Relaxed crystal structures

Rb3BiO4 (P2/c), relaxed in r2SCAN:
{"group": "P2/c", "cell": {"a": 6.924, "b": 7.8, "c": 6.075, "beta": 108.3}, "sites": [["Bi", "2e", 0, 0.1109, 0.25], ["Rb", "2e", 0, 0.6119, 0.25], ["Rb", "2f", 0.5, 0.8939, 0.25], ["Rb", "2f", 0.5, 0.3806, 0.25], ["O", "4g", 0.1681, 0.0883, -0.0089], ["O", "4g", 0.2089, 0.2937, 0.4243]]}

CsBiO3 (P-31c), relaxed in r2SCAN:
{"group": "P-31c", "cell": {"a": 5.792, "c": 13.984}, "sites": [["Cs", "4f", "1/3", "2/3", 0.449], ["Bi", "2a", 0, 0, 0.25], ["Bi", "2d", "2/3", "1/3", 0.25], ["O", "12i", 0.3342, 0.084, 0.3385]]}
